Relaxed structures: Pnma Sb2Se3(101) on Cc Cu2GeSe3(010)

2 cells of Sb2Se3(101) on 3 of Cu2GeSe3(010), with [010] along [101]; the film is strained by −0.8% and −1.7% in the plane and +1.1% along its normal. The learned potential PET-MAD placed the film on the substrate, for up to three pairs of terminations. DFT then relaxed up to 6 Å on each side of the interface, with the rest of the substrate held and the rest of the film rigid, and the same atoms of each slab alone.

The interface (48 Cu, 24 Ge, 48 Sb and 144 Se atoms), relaxed in r2SCAN+rVV10:
264
Lattice="-4.5255 6.4211 0 -15.7378 -6.4211 0 0 0 64" pbc="T T F"
Se -15.921 0.842 7.1
Se -9.167 0.842 7.1
Se -2.412 0.842 7.1
Se -13.672 -2.438 7.195
Se -6.918 -2.438 7.195
Se -4.689 3.983 7.195
Ge -11.685 -3.416 7.865
Ge -9.456 3.005 7.865
Ge -2.702 3.005 7.865
Cu -14.018 -0.234 7.992
Cu -7.264 -0.234 7.992
Cu -5.035 6.187 7.992
Cu -16.863 0.118 9.194
Cu -10.108 0.118 9.194
Cu -3.354 0.118 9.194
Se -14.658 -5.547 9.339
Cu -14.703 -3.128 9.271
Cu -7.948 -3.128 9.271
Se -16.969 -2.309 9.303
Se -10.214 -2.309 9.303
Se -12.429 0.874 9.339
Se -5.674 0.874 9.339
Cu -5.719 3.294 9.271
Se -7.985 4.112 9.303
Ge -13.617 0.155 11.24
Ge -6.862 0.155 11.24
Ge -0.108 0.155 11.24
Cu -11.268 -3.216 11.266
Se -13.551 -2.346 11.264
Se -6.797 -2.346 11.264
Se -15.891 0.816 11.28
Se -9.137 0.816 11.28
Se -2.382 0.816 11.28
Cu -9.039 3.205 11.266
Cu -2.285 3.204 11.266
Se -4.568 4.075 11.264
Se -14.644 -5.561 13.269
Ge -14.753 -3.069 13.294
Ge -7.999 -3.069 13.294
Se -17.02 -2.385 13.268
Se -10.265 -2.385 13.268
Cu -16.9 0 13.277
Cu -10.145 0 13.277
Cu -3.391 0 13.277
Se -12.415 0.86 13.269
Se -5.661 0.86 13.269
Ge -5.77 3.352 13.294
Se -8.037 4.036 13.268
Se -13.569 -2.346 15.211
Se -6.814 -2.346 15.211
Cu -13.596 0.034 15.184
Cu -6.842 0.034 15.184
Cu -0.087 0.034 15.184
Se -15.832 0.865 15.224
Se -9.077 0.865 15.224
Se -2.323 0.865 15.224
Se -4.586 4.075 15.211
Cu -11.333 -3.177 15.251
Cu -9.104 3.244 15.251
Cu -2.35 3.244 15.251
Ge -17.016 0.141 17.141
Ge -10.262 0.141 17.141
Ge -3.507 0.141 17.141
Se -14.757 -5.595 17.167
Cu -14.637 -3.21 17.157
Cu -7.882 -3.211 17.157
Se -16.907 -2.351 17.166
Se -10.152 -2.351 17.166
Se -12.528 0.826 17.167
Se -5.774 0.826 17.167
Cu -5.654 3.211 17.157
Se -7.923 4.07 17.166
Ge -11.376 -3.069 19.186
Se -13.643 -2.385 19.159
Se -6.888 -2.385 19.159
Cu -13.522 0 19.169
Cu -6.768 0 19.169
Cu -0.014 0 19.169
Se -15.792 0.86 19.161
Se -9.038 0.86 19.161
Se -2.284 0.86 19.161
Ge -9.147 3.352 19.186
Ge -2.393 3.352 19.186
Se -4.659 4.036 19.159
Se -14.683 -5.556 21.115
Cu -14.711 -3.177 21.143
Cu -7.956 -3.177 21.143
Se -16.946 -2.346 21.103
Se -10.192 -2.346 21.103
Cu -16.973 0.034 21.075
Cu -10.219 0.034 21.075
Cu -3.464 0.034 21.075
Se -12.454 0.865 21.115
Se -5.7 0.865 21.115
Cu -5.727 3.244 21.143
Se -7.963 4.075 21.103
Cu -11.26 -3.21 23.049
Ge -13.639 0.141 23.032
Ge -6.884 0.141 23.032
Ge -0.13 0.141 23.032
Cu -9.031 3.211 23.049
Cu -2.276 3.211 23.049
Se -13.53 -2.351 23.057
Se -6.775 -2.351 23.057
Se -15.905 0.826 23.058
Se -9.151 0.826 23.058
Se -2.397 0.826 23.058
Se -4.546 4.07 23.057
Ge -14.742 -3.072 25.049
Se -17.007 -2.401 25.05
Cu -16.93 -0.018 25.019
Se -8.022 4.061 25.029
Se -14.648 -5.552 25.061
Ge -7.993 -3.076 25.082
Se -10.261 -2.404 25.065
Cu -10.133 -0.014 25.084
Cu -3.408 0.029 25.077
Se -12.408 0.843 25.058
Se -5.687 0.859 25.073
Ge -5.748 3.371 25.108
Se -13.519 -2.39 26.947
Cu -13.638 -0.01 26.948
Se -6.846 -2.353 27.01
Cu -6.918 0.036 26.976
Se -15.84 0.843 26.965
Se -2.306 1.012 26.956
Cu -9.127 3.23 26.977
Se -4.515 4.169 26.978
Cu -15.83 -6.252 27.081
Cu -11.265 -3.179 27.082
Se -9.166 0.858 27.111
Cu -17.936 -2.931 27.241
Cu -14.894 -3.691 28.337
Ge -17.24 -0.508 28.282
Cu -8.465 -3.272 28.473
Ge -3.519 -0.107 28.664
Cu -5.721 3.116 28.771
Ge -10.514 0.099 28.934
Se -5.717 0.742 28.894
Se -7.957 3.992 28.884
Se -12.763 0.863 29.017
Se -14.613 -5.848 29.137
Se -10.473 -2.296 29.175
Se -16.7 -2.552 29.273
Se -1.899 0.533 30.571
Se -4.174 3.698 30.625
Se -9.926 0.959 31.379
Se -7.692 -2.176 31.739
Se -5.333 0.211 32.084
Se -7.633 3.434 32.065
Sb -10.227 -1.649 32.249
Sb -12.495 1.661 32.171
Sb -3.331 1.893 32.381
Sb -5.584 5.034 32.379
Se -11.042 -4.355 33.452
Se -13.382 -1.172 33.53
Sb -4.814 -1.767 33.928
Sb -7.061 1.445 33.907
Sb -13.936 -3.949 34.36
Sb -16.168 -0.737 34.358
Se -5.039 2.854 34.731
Se -2.782 -0.395 34.798
Se -11.973 2.124 34.801
Se -9.757 -1.01 34.86
Se -16.541 -3.334 35.208
Se -18.836 -0.137 35.232
Sb -10.104 -3.692 35.777
Sb -12.314 -0.441 35.782
Se -6.287 -0.476 36.087
Se -8.536 2.71 36.097
Se -12.909 -3.266 36.617
Se -15.218 -0.017 36.633
Sb -4.244 0.917 36.886
Sb -6.506 4.127 36.886
Sb -16.35 -2.928 37.876
Sb -18.613 0.282 37.876
Se -0.958 0.846 38.073
Se -3.221 4.056 38.073
Sb -8.056 0.566 38.382
Sb -10.319 3.776 38.382
Se -3.651 -1.105 38.762
Se -5.913 2.106 38.762
Se -10.624 -1.264 38.946
Se -12.887 1.947 38.946
Se -7.003 -1.092 40.2
Se -9.266 2.118 40.2
Se -11.726 -4.46 40.39
Se -13.989 -1.25 40.39
Sb -9.577 -2.925 40.762
Sb -11.84 0.285 40.762
Se -16.699 -3.21 41.105
Se -18.962 0 41.105
Sb -1.304 0.566 41.292
Sb -3.567 3.777 41.292
Sb -13.401 -3.27 42.265
Sb -15.664 -0.06 42.265
Se -4.311 0.823 42.286
Se -6.574 4.034 42.286
Sb -7.186 1.195 42.896
Sb -9.449 4.406 42.896
Se -11.425 -1.839 43.159
Se -13.688 1.372 43.159
Se -7.549 -1.459 43.68
Se -9.812 1.751 43.68
Se -0.896 0.848 43.929
Se -3.159 4.059 43.929
Se -12.748 -5.186 44.43
Se -15.011 -1.975 44.43
Sb -3.528 1.41 44.706
Sb -5.791 4.62 44.706
Sb -10.777 -3.753 45.326
Se -4.143 -1.435 45.316
Sb -13.04 -0.543 45.326
Se -6.406 1.775 45.316
Sb -7.146 -1.177 46.315
Sb -9.409 2.033 46.315
Se -9.754 -0.614 46.513
Se -12.017 2.597 46.513
Sb -14.59 -4.104 46.822
Sb -16.852 -0.894 46.822
Se -12.447 -2.564 47.201
Se -14.71 0.646 47.201
Se -1.42 0.487 47.385
Se -3.683 3.697 47.385
Se -15.8 -2.552 48.639
Se -18.063 0.659 48.639
Se -4.785 0.501 48.83
Se -7.047 3.712 48.83
Sb -2.636 2.036 49.202
Sb -4.898 5.247 49.202
Se -7.495 -1.459 49.545
Se -9.757 1.751 49.545
Sb -10.101 -0.893 49.732
Sb -12.363 2.317 49.732
Se -10.845 -3.847 50.725
Sb -4.197 -1.519 50.704
Se -13.107 -0.636 50.725
Sb -6.46 1.691 50.704
Sb -13.728 -3.477 51.357
Sb -15.99 -0.267 51.357
Se -2.21 -0.085 51.578
Se -4.473 3.125 51.578
Se -16.392 -2.953 52.127
Se -18.655 0.258 52.127
Se -9.684 -0.619 52.372
Se -11.947 2.591 52.372
Se -5.816 -0.228 52.774
Se -8.079 2.982 52.774
Sb -10.038 -3.274 53.12
Sb -12.301 -0.063 53.12
Se -12.915 -2.899 53.733
Se -15.178 0.312 53.733
Sb -3.876 1.142 53.78
Sb -6.139 4.353 53.78
Sb -16.036 -2.71 54.722
Sb -18.299 0.5 54.722
Se -16.293 -5.292 55.234
Se -18.555 -2.082 55.234
Sb -7.775 0.796 55.231
Sb -10.038 4.006 55.231
Se -3.372 -0.904 55.629
Se -5.635 2.307 55.629
Se -7.054 -1.096 56.91
Se -9.317 2.114 56.91

The strained slab of Pnma Sb2Se3(101) alone (48 Sb and 72 Se atoms), relaxed in r2SCAN+rVV10:
120
Lattice="-4.5255 6.4211 0 -15.7378 -6.4211 0 0 0 40.32" pbc="T T F"
Se -1.31 0.546 7.029
Se -3.572 3.757 7.029
Se -4.966 0.371 8.31
Se -7.229 3.581 8.31
Se -7.81 -1.695 8.69
Se -10.073 1.515 8.69
Sb -2.833 1.877 8.713
Sb -5.096 5.087 8.713
Sb -10.331 -1.068 9.183
Sb -12.594 2.142 9.183
Sb -4.488 -1.69 10.14
Sb -6.751 1.52 10.14
Se -11.195 -4.089 10.199
Se -13.458 -0.878 10.199
Sb -14.065 -3.709 10.828
Sb -16.327 -0.498 10.828
Se -2.56 -0.328 11.175
Se -4.823 2.882 11.175
Se -16.688 -3.157 11.602
Se -18.951 0.054 11.602
Se -9.967 -0.817 11.763
Se -12.23 2.394 11.763
Se -6.164 -0.473 12.336
Se -8.427 2.738 12.336
Sb -10.362 -3.501 12.572
Sb -12.625 -0.291 12.572
Se -13.223 -3.115 13.199
Se -15.485 0.095 13.199
Sb -4.198 0.953 13.247
Sb -6.461 4.163 13.247
Sb -16.305 -2.892 14.236
Sb -18.568 0.318 14.236
Se -0.913 0.882 14.434
Se -3.176 4.092 14.434
Sb -8.011 0.602 14.743
Sb -10.274 3.812 14.743
Se -3.606 -1.069 15.122
Se -5.868 2.142 15.122
Se -10.579 -1.228 15.306
Se -12.842 1.982 15.306
Se -6.958 -1.056 16.56
Se -9.221 2.154 16.56
Se -11.681 -4.424 16.751
Se -13.944 -1.214 16.751
Sb -9.532 -2.889 17.123
Sb -11.795 0.321 17.123
Se -16.654 -3.174 17.466
Se -18.916 0.036 17.466
Sb -1.259 0.602 17.653
Sb -3.522 3.813 17.653
Sb -13.356 -3.234 18.625
Sb -15.619 -0.024 18.625
Se -4.266 0.859 18.647
Se -6.528 4.07 18.647
Sb -4.878 -1.979 19.257
Sb -7.141 1.231 19.257
Se -11.38 -1.803 19.52
Se -13.643 1.408 19.52
Se -7.504 -1.423 20.04
Se -9.767 1.787 20.04
Se -0.851 0.884 20.289
Se -3.114 4.095 20.289
Se -12.703 -5.15 20.791
Se -14.966 -1.939 20.791
Sb -3.483 1.446 21.067
Sb -5.746 4.656 21.067
Sb -10.732 -3.717 21.687
Se -4.098 -1.399 21.677
Sb -12.995 -0.507 21.687
Se -6.361 1.811 21.677
Sb -7.101 -1.141 22.676
Sb -9.364 2.069 22.676
Se -9.709 -0.578 22.873
Se -11.972 2.633 22.873
Sb -14.545 -4.069 23.182
Sb -16.807 -0.858 23.182
Se -12.402 -2.528 23.562
Se -14.665 0.682 23.562
Se -1.375 0.523 23.746
Se -3.638 3.733 23.746
Se -15.755 -2.516 25
Se -18.017 0.695 25
Se -4.739 0.537 25.19
Se -7.002 3.748 25.19
Sb -2.591 2.072 25.562
Sb -4.853 5.283 25.562
Se -7.45 -1.423 25.905
Se -9.712 1.787 25.905
Sb -10.056 -0.857 26.093
Sb -12.318 2.353 26.093
Se -10.8 -3.811 27.086
Sb -4.152 -1.483 27.065
Se -13.062 -0.6 27.086
Sb -6.415 1.727 27.065
Sb -13.682 -3.441 27.717
Sb -15.945 -0.231 27.717
Se -2.165 -0.049 27.939
Se -4.428 3.161 27.939
Se -16.347 -2.917 28.487
Se -18.61 0.294 28.487
Se -9.639 -0.583 28.733
Se -11.902 2.627 28.733
Se -5.771 -0.192 29.134
Se -8.034 3.018 29.134
Sb -9.993 -3.238 29.48
Sb -12.256 -0.027 29.48
Se -12.87 -2.863 30.093
Se -15.133 0.348 30.093
Sb -3.831 1.178 30.14
Sb -6.094 4.388 30.14
Sb -15.991 -2.675 31.082
Sb -18.253 0.536 31.082
Se -16.247 -5.256 31.595
Se -18.51 -2.046 31.595
Sb -7.73 0.831 31.592
Sb -9.993 4.042 31.592
Se -3.327 -0.868 31.989
Se -5.589 2.343 31.989
Se -7.009 -1.06 33.27
Se -9.272 2.15 33.27
